Relaxed surfaces of KTe2Rh14 (P4/mmm)

Miller indices refer to the conventional cell with roughly a = 3.8 Å, c = 19.4 Å. A slab's termination, or an adsorbate's site, needn't be the most stable one. Unless it was free, the lattice is the bulk crystal's, which may come from another functional.

A (001) slab (2 K, 28 Rh and 4 Te atoms), relaxed in r2SCAN+rVV10:
34
Lattice="5.4281 0 0 0 5.4281 0 0 0 34.7881" pbc="T T F"
K 0 0 8.077
Te 2.714 0 10.035
Te 0 2.714 10.035
Rh 1.355 1.355 11.775
Rh 4.073 1.355 11.775
Rh 1.355 4.073 11.775
Rh 4.073 4.073 11.775
Rh 2.714 0 13.648
Rh 0 2.714 13.648
Rh 0 0 13.672
Rh 2.714 2.714 13.67
Rh 1.357 1.357 15.517
Rh 4.071 1.357 15.517
Rh 1.357 4.071 15.517
Rh 4.071 4.071 15.517
Rh 0 0 17.393
Rh 2.714 0 17.394
Rh 0 2.714 17.394
Rh 2.714 2.714 17.395
Rh 1.357 1.357 19.271
Rh 4.071 1.357 19.271
Rh 1.357 4.071 19.271
Rh 4.071 4.071 19.271
Rh 0 0 21.118
Rh 2.714 0 21.14
Rh 0 2.714 21.14
Rh 2.714 2.714 21.116
Rh 1.359 1.359 23.013
Rh 4.069 1.359 23.013
Rh 1.359 4.069 23.013
Rh 4.069 4.069 23.013
Te 2.714 0 24.753
Te 0 2.714 24.753
K 2.714 2.714 26.711

A (101) slab (3 K, 42 Rh and 6 Te atoms), relaxed in r2SCAN+rVV10 with the first 19 atoms held:
51
Lattice="3.8383 0 0 0 19.6075 0 0 0 27.5114" pbc="T T F"
Rh 0 5.03 11.916
Rh 0 14.563 11.862
Te 1.919 16.273 12.203
Rh 1.919 6.836 12.277
Rh 0 8.677 12.644
Rh 1.919 10.517 13.011
Te 1.919 1.08 13.085
Rh 0 2.791 13.426
Rh 0 12.323 13.372
Rh 1.919 14.187 13.744
Rh 1.919 4.623 13.792
Rh 0 6.46 14.159
Rh 1.919 8.301 14.526
K 0 18.105 14.526
Rh 0 10.142 14.893
Rh 1.919 2.415 15.308
Rh 1.919 11.979 15.26
Rh 0 13.811 15.626
Rh 0 4.279 15.68
Rh 1.919 4.294 7.746
Rh 0 5.889 8.283
Rh 1.919 7.602 8.643
Te 1.919 2.022 8.981
Rh 0 9.432 8.996
Rh 1.919 11.26 9.386
Rh 0 3.596 9.591
Rh 0 13.033 9.752
Rh 1.919 14.792 9.994
Rh 1.919 5.401 10.081
Rh 0 7.264 10.458
K 0 19.03 10.468
Rh 1.919 9.064 10.787
Rh 0 10.856 11.169
Rh 1.919 3.142 11.469
Rh 1.919 12.714 11.548
Rh 1.919 6.095 15.999
Te 1.919 15.504 16.114
Rh 0 7.942 16.346
Rh 1.919 9.775 16.731
Rh 0 11.598 17.146
Te 1.919 0.504 17.234
Rh 0 2.189 17.184
Rh 1.919 3.964 17.452
Rh 1.919 13.385 17.593
Rh 0 5.783 17.804
Rh 1.919 7.581 18.134
Rh 0 9.357 18.511
Rh 1.919 11.134 18.94
K 0 16.018 19.039
Rh 0 12.93 19.335
Te 1.919 12.778 21.003

A (112) slab (4 K, 56 Rh and 8 Te atoms), relaxed in r2SCAN+rVV10 with the first 27 atoms held:
68
Lattice="5.4281 0 0 0 19.9796 0 0 0 25.8233" pbc="T T F"
Rh 0 7.04 11.003
Rh 2.714 7.04 11.003
K 0 17.03 11.003
Rh 1.357 12.817 11.224
Rh 4.071 12.817 11.224
Te 2.714 19.196 11.615
Rh 1.357 4.865 11.8
Rh 4.071 4.865 11.8
Rh 2.714 10.619 12.014
Rh 0 10.65 12.023
Rh 0 2.724 12.605
Rh 2.714 2.693 12.596
Rh 1.357 8.478 12.819
Rh 4.071 8.478 12.819
Te 0 14.127 13.004
Rh 1.357 0.527 13.395
Rh 4.071 0.527 13.395
Rh 0 6.303 13.615
Rh 2.714 6.303 13.615
K 2.714 16.293 13.615
Rh 1.357 12.079 13.836
Rh 4.071 12.079 13.836
Te 0 18.459 14.227
Rh 1.357 4.128 14.412
Rh 4.071 4.128 14.412
Rh 0 9.882 14.626
Rh 2.714 9.913 14.635
Te 0 13.804 6.373
K 2.714 15.867 6.548
Rh 1.402 2.258 8.233
Rh 4.026 2.258 8.233
Rh 0 7.714 8.534
Rh 2.714 7.713 8.548
Rh 1.333 13.286 8.493
Rh 4.095 13.286 8.493
Te 0 0.183 8.713
Rh 1.364 5.586 9.235
Rh 4.064 5.586 9.235
Rh 0 11.301 9.511
Rh 2.714 11.349 9.477
Rh 0 3.493 10.008
Rh 2.714 3.478 10.034
Te 2.714 14.749 10.065
Rh 1.355 9.209 10.198
Rh 4.073 9.209 10.198
Rh 1.348 1.24 10.726
Rh 4.08 1.24 10.726
Rh 0 1.935 15.166
Rh 2.714 1.963 15.17
Rh 1.357 7.72 15.383
Rh 4.071 7.72 15.383
Te 2.714 13.306 15.81
Rh 1.366 19.76 16.02
Rh 4.062 19.76 16.02
Rh 0 5.536 16.206
Rh 2.714 5.528 16.226
Rh 1.345 11.187 16.467
Rh 4.083 11.187 16.467
Rh 1.357 3.4 16.942
Rh 4.072 3.4 16.942
Rh 0 9.101 17.188
Rh 2.714 9.109 17.2
Rh 0 1.338 17.667
Rh 2.714 1.345 17.728
Rh 1.365 6.996 17.877
Rh 4.063 6.996 17.877
Te 2.714 18.763 17.971
K 0 13.672 18.118

A (113) slab (5 K, 70 Rh and 10 Te atoms), relaxed in r2SCAN+rVV10 with the first 32 atoms held:
85
Lattice="5.4281 0 0 2.7141 20.881 0 0 0 28.2019" pbc="T T F"
Rh 5.428 2.224 11.834
Rh 2.714 2.254 11.846
K 2.714 16.648 12.047
Rh 5.428 10.161 12.247
Rh 2.714 10.191 12.26
Rh 4.071 20.856 12.355
Rh 6.785 20.856 12.355
Rh 1.357 7.936 12.778
Rh 4.071 7.936 12.778
Te 5.428 18.72 12.924
Rh 2.714 5.678 13.296
Rh 5.428 5.678 13.296
Te 2.714 13.517 13.668
Rh 1.357 3.421 13.814
Rh 4.071 3.421 13.814
Rh 4.071 11.382 14.238
Rh 6.785 11.382 14.238
Rh 2.714 1.166 14.333
Rh 5.428 1.196 14.345
K 5.428 15.589 14.546
Rh 2.714 9.102 14.746
Rh 5.428 9.132 14.759
Rh 4.071 19.797 14.854
Rh 6.785 19.797 14.854
Rh 1.357 6.877 15.278
Rh 4.071 6.877 15.278
Te 2.714 17.662 15.423
Rh 2.714 4.62 15.795
Rh 5.428 4.62 15.795
Te 5.428 12.459 16.167
Rh 1.357 2.362 16.313
Rh 4.071 2.362 16.313
K 5.428 13.935 6.001
Te 2.714 11.981 6.746
Rh 1.344 10.014 7.904
Rh 4.084 10.014 7.904
Rh 2.714 7.786 8.392
Rh 5.428 7.779 8.391
Rh 4.055 13.027 8.806
Rh 6.801 13.027 8.806
Rh 1.353 5.563 8.905
Rh 4.075 5.563 8.905
Rh 5.428 3.332 9.395
Rh 2.714 3.358 9.394
Rh 1.377 1.172 9.876
Rh 4.051 1.172 9.876
Rh 2.714 11.126 9.86
Rh 5.428 11.144 9.859
Rh 1.354 8.936 10.343
Rh 4.074 8.936 10.343
Te 2.714 19.9 10.262
Te 5.428 14.483 10.462
Rh 2.714 6.719 10.848
Rh 5.428 6.703 10.86
Rh 1.359 4.48 11.352
Rh 4.069 4.48 11.352
Rh 4.079 12.477 11.666
Rh 6.777 12.477 11.666
Rh 2.714 0.112 16.825
Rh 5.428 0.097 16.788
Rh 1.371 10.355 16.77
Rh 4.057 10.355 16.77
Rh 5.428 8.05 17.221
Rh 2.714 8.073 17.193
Rh 4.087 18.686 17.399
Rh 6.769 18.686 17.399
Rh 1.351 5.777 17.735
Rh 4.077 5.777 17.735
K 2.714 14.57 17.664
Rh 2.714 3.585 18.234
Rh 5.428 3.577 18.232
Te 5.428 16.678 18.408
Rh 1.362 1.35 18.726
Rh 4.066 1.35 18.726
Te 2.714 11.259 18.904
Rh 1.318 9.1 19.214
Rh 4.11 9.1 19.214
Rh 2.714 20.081 19.213
Rh 5.428 20.025 19.257
Rh 5.428 6.924 19.61
Rh 2.714 6.979 19.587
Rh 4.041 18.024 20.087
Rh 6.816 18.024 20.087
K 5.428 15.58 22.085
Te 2.714 17.627 22.235

A (210) slab (6 K, 84 Rh and 12 Te atoms), relaxed in r2SCAN+rVV10 with the first 34 atoms held:
102
Lattice="8.5826 0 0 0 19.2281 0 0 0 25.0009" pbc="T T F"
K 5.15 0 11.213
Rh 0.858 3.995 11.213
Rh 5.15 5.895 11.213
Rh 0.858 7.737 11.213
Rh 5.15 9.614 11.213
Rh 0.858 11.491 11.213
Rh 5.15 13.333 11.213
Rh 0.858 15.233 11.213
Te 7.724 2.251 12.071
Rh 3.433 3.995 12.071
Rh 7.724 5.863 12.071
Rh 3.433 7.737 12.071
Rh 7.724 9.614 12.071
Rh 3.433 11.491 12.071
Rh 7.724 13.365 12.071
Rh 3.433 15.233 12.071
Te 7.724 16.977 12.071
K 1.717 0 12.93
Rh 6.008 3.995 12.93
Rh 1.717 5.895 12.93
Rh 6.008 7.737 12.93
Rh 1.717 9.614 12.93
Rh 6.008 11.491 12.93
Rh 1.717 13.333 12.93
Rh 6.008 15.233 12.93
Te 4.291 2.251 13.788
Rh 0 3.995 13.788
Rh 4.291 5.863 13.788
Rh 0 7.737 13.788
Rh 4.291 9.614 13.788
Rh 0 11.491 13.788
Rh 4.291 13.365 13.788
Rh 0 15.233 13.788
Te 4.291 16.977 13.788
K 3.857 0 7.38
Rh 7.878 4.387 7.752
Rh 7.878 14.841 7.752
Rh 3.449 5.981 7.976
Rh 7.779 7.721 7.967
Rh 3.439 9.614 7.955
Rh 7.779 11.507 7.967
Rh 3.449 13.247 7.976
Te 6.09 2.642 8.129
Te 6.09 16.586 8.129
Rh 1.67 4.27 8.545
Rh 1.67 14.958 8.545
Rh 5.986 5.937 8.691
Rh 1.749 7.76 8.721
Rh 6.07 9.614 8.729
Rh 1.749 11.469 8.721
Rh 5.986 13.292 8.691
K 8.405 0 9.038
Rh 4.293 4.01 9.401
Rh 4.293 15.218 9.401
Rh 4.35 7.792 9.52
Rh 0.045 9.614 9.486
Rh 4.35 11.436 9.52
Rh 0.031 5.927 9.577
Rh 0.031 13.301 9.577
Te 2.484 2.29 10.062
Te 2.484 16.938 10.062
Rh 6.86 3.96 10.293
Rh 6.86 15.268 10.293
Rh 2.612 5.88 10.425
Rh 6.878 7.737 10.404
Rh 2.572 9.614 10.406
Rh 6.878 11.492 10.404
Rh 2.612 13.348 10.425
Rh 6.844 5.878 14.628
Rh 2.574 7.76 14.593
Rh 6.872 9.614 14.589
Rh 2.574 11.468 14.593
Rh 6.844 13.351 14.628
Rh 2.564 3.978 14.681
Rh 2.564 15.25 14.681
K 6.831 0 15.331
Rh 5.141 3.991 15.549
Rh 0.797 5.886 15.479
Rh 5.104 7.762 15.485
Rh 0.823 9.614 15.494
Rh 5.104 11.466 15.485
Rh 0.797 13.342 15.479
Rh 5.141 15.237 15.549
Te 0.868 2.346 15.813
Te 0.868 16.882 15.813
Rh 3.412 5.941 16.256
Rh 7.687 7.748 16.271
Rh 3.395 9.614 16.29
Rh 7.687 11.48 16.271
Rh 3.412 13.287 16.256
Rh 7.683 4.1 16.383
Rh 7.683 15.128 16.383
Rh 1.684 7.737 17.029
Rh 5.99 9.614 17.022
Rh 1.684 11.491 17.029
Rh 5.942 5.98 17.104
Rh 5.942 13.248 17.104
K 3.201 0 17.23
Rh 1.749 4.312 17.206
Rh 1.749 14.916 17.206
Te 5.741 3.565 18.021
Te 5.741 15.663 18.021

A (112) slab (4 K, 56 Rh and 8 Te atoms), relaxed in r2SCAN+rVV10 with the first 26 atoms held:
68
Lattice="5.4281 0 0 0 19.9796 0 0 0 25.4341" pbc="T T F"
Te 0 15.601 10.8
Rh 1.357 2.001 11.19
Rh 4.071 2.001 11.19
Rh 0 7.778 11.411
Rh 2.714 7.778 11.411
K 2.714 17.768 11.411
Rh 1.357 13.554 11.632
Rh 4.071 13.554 11.632
Te 0 19.934 12.023
Rh 1.357 5.603 12.207
Rh 4.071 5.603 12.207
Rh 0 11.356 12.421
Rh 2.714 11.388 12.43
Rh 0 3.43 13.004
Rh 2.714 3.462 13.013
Rh 1.357 9.215 13.227
Rh 4.071 9.215 13.227
Te 2.714 14.864 13.412
Rh 1.357 1.264 13.802
Rh 4.071 1.264 13.802
Rh 0 7.04 14.023
Rh 2.714 7.04 14.023
K 0 17.03 14.023
Rh 1.357 12.817 14.244
Rh 4.071 12.817 14.244
Te 2.714 19.196 14.635
Te 2.714 16.121 7.849
Rh 0 4.99 7.925
Rh 2.714 4.94 7.965
K 0 18.494 7.991
Rh 1.365 10.665 8.179
Rh 4.063 10.665 8.179
Rh 1.311 2.877 8.586
Rh 4.117 2.877 8.586
Rh 0 8.542 8.879
Rh 2.714 8.527 8.873
Rh 1.361 14.279 9.055
Rh 4.067 14.279 9.055
Te 2.714 0.787 9.201
Rh 1.35 6.416 9.606
Rh 4.078 6.416 9.606
Rh 0 12.176 9.808
Rh 2.714 12.166 9.811
Rh 0 4.208 10.421
Rh 2.714 4.186 10.452
Rh 1.362 9.968 10.652
Rh 4.066 9.968 10.652
Rh 1.352 4.85 14.782
Rh 4.076 4.85 14.782
Rh 0 10.632 14.983
Rh 2.714 10.61 15.013
Rh 2.714 2.642 15.626
Rh 0 2.652 15.623
Rh 1.364 8.402 15.828
Rh 4.064 8.402 15.828
Te 0 14.032 16.234
Rh 1.353 0.539 16.379
Rh 4.076 0.539 16.379
Rh 0 6.291 16.562
Rh 2.714 6.276 16.555
Rh 1.403 11.941 16.848
Rh 4.025 11.941 16.848
Rh 1.349 4.153 17.256
Rh 4.079 4.153 17.256
K 2.714 16.304 17.443
Rh 2.714 9.828 17.51
Rh 0 9.878 17.469
Te 0 18.677 17.585

A (111) slab (4 K, 56 Rh and 8 Te atoms), relaxed in r2SCAN+rVV10 with the first 25 atoms held:
68
Lattice="5.4281 0 0 2.7141 19.4187 0 0 0 26.2756" pbc="T T F"
K 2.714 18.66 11.253
Rh 4.071 10.809 11.515
Rh 6.785 10.809 11.515
Te 2.714 1.47 11.567
Rh 4.071 14.515 12.038
Rh 6.785 14.515 12.038
Rh 2.714 5.047 12.072
Rh 5.428 5.079 12.077
Rh 2.714 8.761 12.596
Rh 5.428 8.761 12.596
Rh 5.428 12.443 13.116
Rh 2.714 12.475 13.121
Rh 1.357 3.007 13.155
Rh 4.071 3.007 13.155
Te 2.714 16.052 13.626
Rh 1.357 6.713 13.678
Rh 4.071 6.713 13.678
K 5.428 18.281 13.94
Rh 4.071 10.43 14.203
Rh 6.785 10.43 14.203
Te 5.428 1.091 14.255
Rh 4.071 14.135 14.726
Rh 6.785 14.135 14.726
Rh 2.714 4.7 14.764
Rh 5.428 4.667 14.76
K 5.428 14.601 6.237
Te 2.714 12.973 7.436
Rh 1.404 4.111 7.795
Rh 4.024 4.111 7.795
Te 5.428 2.117 8.515
Rh 1.366 7.466 8.457
Rh 4.062 7.466 8.457
Rh 4.08 11.213 8.914
Rh 6.776 11.213 8.914
Rh 4.038 14.544 9.179
Rh 6.818 14.544 9.179
Rh 2.714 5.494 9.477
Rh 5.428 5.488 9.454
Rh 2.714 9.17 9.909
Rh 5.428 9.18 9.89
Rh 1.355 3.395 10.409
Rh 4.073 3.395 10.409
Rh 2.714 12.814 10.532
Rh 5.428 12.829 10.513
Te 5.428 16.274 10.474
Rh 1.352 7.124 11.031
Rh 4.076 7.124 11.031
Rh 2.714 8.375 15.238
Rh 5.428 8.388 15.229
Rh 5.428 12.068 15.746
Rh 2.714 12.045 15.779
Rh 1.366 2.632 15.863
Rh 4.062 2.632 15.863
Rh 1.352 6.339 16.352
Rh 4.077 6.339 16.352
Te 5.428 15.603 16.523
Rh 4.069 10.01 16.847
Rh 6.787 10.01 16.847
Rh 5.428 4.381 17.312
Rh 2.714 4.387 17.381
Rh 4.026 13.61 17.437
Rh 6.83 13.61 17.437
Rh 2.714 8.007 17.792
Rh 5.428 8.021 17.817
Te 2.714 1.875 17.923
Rh 5.428 11.651 18.331
Rh 2.714 11.613 18.366
K 2.714 16.45 18.58

A (111) slab (4 K, 56 Rh and 8 Te atoms), relaxed in r2SCAN+rVV10 with the first 28 atoms held:
68
Lattice="5.4281 0 0 2.7141 19.4187 0 0 0 25.79" pbc="T T F"
Rh 1.357 7.092 11.029
Rh 4.071 7.092 11.029
Te 5.428 16.431 10.977
K 2.714 18.66 11.291
Te 2.714 1.47 11.606
Rh 4.071 10.809 11.554
Rh 6.785 10.809 11.554
Rh 2.714 5.047 12.111
Rh 5.428 5.079 12.115
Rh 4.071 14.515 12.077
Rh 6.785 14.515 12.077
Rh 2.714 8.761 12.635
Rh 5.428 8.761 12.635
Rh 1.357 3.007 13.193
Rh 4.071 3.007 13.193
Rh 5.428 12.443 13.155
Rh 2.714 12.475 13.159
Rh 1.357 6.713 13.717
Rh 4.071 6.713 13.717
Te 2.714 16.052 13.664
K 5.428 18.281 13.979
Rh 4.071 10.43 14.241
Rh 6.785 10.43 14.241
Te 5.428 1.091 14.293
Rh 2.714 4.7 14.803
Rh 5.428 4.667 14.798
Rh 4.071 14.135 14.764
Rh 6.785 14.135 14.764
Te 2.714 15.585 7.22
K 5.428 17.774 7.634
Rh 1.405 4.006 7.845
Rh 4.023 4.006 7.845
Rh 2.714 13.095 7.894
Rh 5.428 13.128 7.957
Rh 1.365 7.457 8.485
Rh 4.064 7.457 8.485
Te 5.428 2.015 8.596
Rh 4.078 11.179 8.951
Rh 6.779 11.179 8.951
Rh 4.061 14.917 9.348
Rh 6.795 14.917 9.348
Rh 2.714 5.459 9.481
Rh 5.428 5.454 9.462
Rh 2.714 9.163 9.935
Rh 5.428 9.152 9.955
Rh 1.351 3.37 10.454
Rh 4.077 3.37 10.454
Rh 2.714 12.849 10.505
Rh 5.428 12.887 10.513
Rh 2.714 8.375 15.269
Rh 5.428 8.377 15.264
Rh 2.714 12.035 15.802
Rh 5.428 12.035 15.832
Rh 1.367 2.619 15.925
Rh 4.061 2.619 15.925
Rh 1.35 6.351 16.389
Rh 4.078 6.351 16.389
Te 5.428 15.507 16.607
Rh 4.068 10.054 16.863
Rh 6.789 10.054 16.863
Rh 5.428 4.395 17.348
Rh 2.714 4.416 17.416
Rh 4.025 13.529 17.394
Rh 6.832 13.529 17.394
K 2.714 19.17 17.635
Rh 2.714 8.042 17.818
Rh 5.428 8.053 17.834
Te 2.714 1.923 18.05

A (101) slab (6 K, 84 Rh and 12 Te atoms), relaxed in r2SCAN+rVV10:
102
Lattice="7.6765 0 0 0 19.6075 0 0 0 26.852" pbc="T T F"
Te 1.915 2.431 7.616
Te 5.762 2.431 7.616
Rh 0 9.452 8.082
Rh 1.897 11.244 8.401
Rh 5.78 11.244 8.401
Rh 0 3.817 8.519
Rh 3.838 3.793 8.537
Rh 0 12.971 8.704
Rh 3.838 12.957 8.701
Rh 1.908 14.649 8.781
Rh 5.769 14.649 8.781
Rh 1.925 5.482 9.039
Rh 5.751 5.482 9.039
K 0 19.566 9.141
K 3.838 19.578 9.134
Rh 0 7.253 9.402
Rh 3.838 7.246 9.453
Rh 1.955 9.035 9.752
Rh 5.722 9.035 9.752
Rh 3.838 10.827 10.117
Rh 0 10.86 10.2
Rh 1.907 3.155 10.279
Rh 5.77 3.155 10.279
Rh 1.94 12.753 10.54
Rh 5.737 12.753 10.54
Te 1.912 16.337 10.75
Te 5.764 16.337 10.75
Rh 0 5.01 10.79
Rh 3.838 4.994 10.801
Rh 0 14.628 10.759
Rh 3.838 14.636 10.763
Rh 1.912 6.832 11.217
Rh 5.765 6.832 11.217
Rh 0 8.671 11.621
Rh 3.838 8.689 11.605
Te 1.919 1.047 11.858
Te 5.758 1.047 11.858
Rh 1.921 10.57 11.98
Rh 5.756 10.57 11.98
Rh 3.838 2.734 12.242
Rh 0 2.729 12.279
Rh 0 12.413 12.334
Rh 3.838 12.417 12.348
Rh 1.917 4.554 12.64
Rh 5.759 4.554 12.64
Rh 1.912 14.302 12.666
Rh 5.765 14.302 12.666
Rh 0 6.439 13.049
Rh 3.838 6.443 13.042
Rh 1.919 8.301 13.426
Rh 5.757 8.301 13.426
K 0 18.112 13.432
K 3.838 18.097 13.42
Rh 0 10.159 13.81
Rh 3.838 10.163 13.803
Rh 1.926 2.3 14.186
Rh 5.75 2.3 14.186
Rh 1.921 12.048 14.212
Rh 5.756 12.048 14.212
Rh 0 4.185 14.504
Rh 3.838 4.189 14.518
Rh 0 13.868 14.61
Rh 3.838 13.873 14.573
Rh 1.918 6.032 14.872
Rh 5.759 6.032 14.872
Te 1.92 15.555 14.994
Te 5.757 15.555 14.994
Rh 0 7.913 15.247
Rh 3.838 7.931 15.231
Rh 1.926 9.77 15.635
Rh 5.75 9.77 15.635
Te 1.926 0.265 16.102
Te 5.75 0.265 16.102
Rh 0 1.966 16.089
Rh 3.838 1.974 16.093
Rh 0 11.608 16.051
Rh 3.838 11.592 16.062
Rh 1.899 3.849 16.312
Rh 5.778 3.849 16.312
Rh 1.931 13.447 16.573
Rh 5.745 13.447 16.573
Rh 3.838 5.742 16.652
Rh 0 5.776 16.735
Rh 1.884 7.567 17.1
Rh 5.793 7.567 17.1
Rh 3.838 9.349 17.45
Rh 0 9.356 17.399
K 0 16.631 17.718
K 3.838 16.643 17.711
Rh 1.913 11.12 17.814
Rh 5.764 11.12 17.814
Rh 1.931 1.953 18.071
Rh 5.746 1.953 18.071
Rh 3.838 3.631 18.148
Rh 0 3.645 18.151
Rh 0 12.809 18.315
Rh 3.838 12.785 18.333
Rh 1.941 5.358 18.451
Rh 5.735 5.358 18.451
Rh 3.838 7.15 18.77
Te 1.923 14.171 19.236
Te 5.753 14.171 19.236
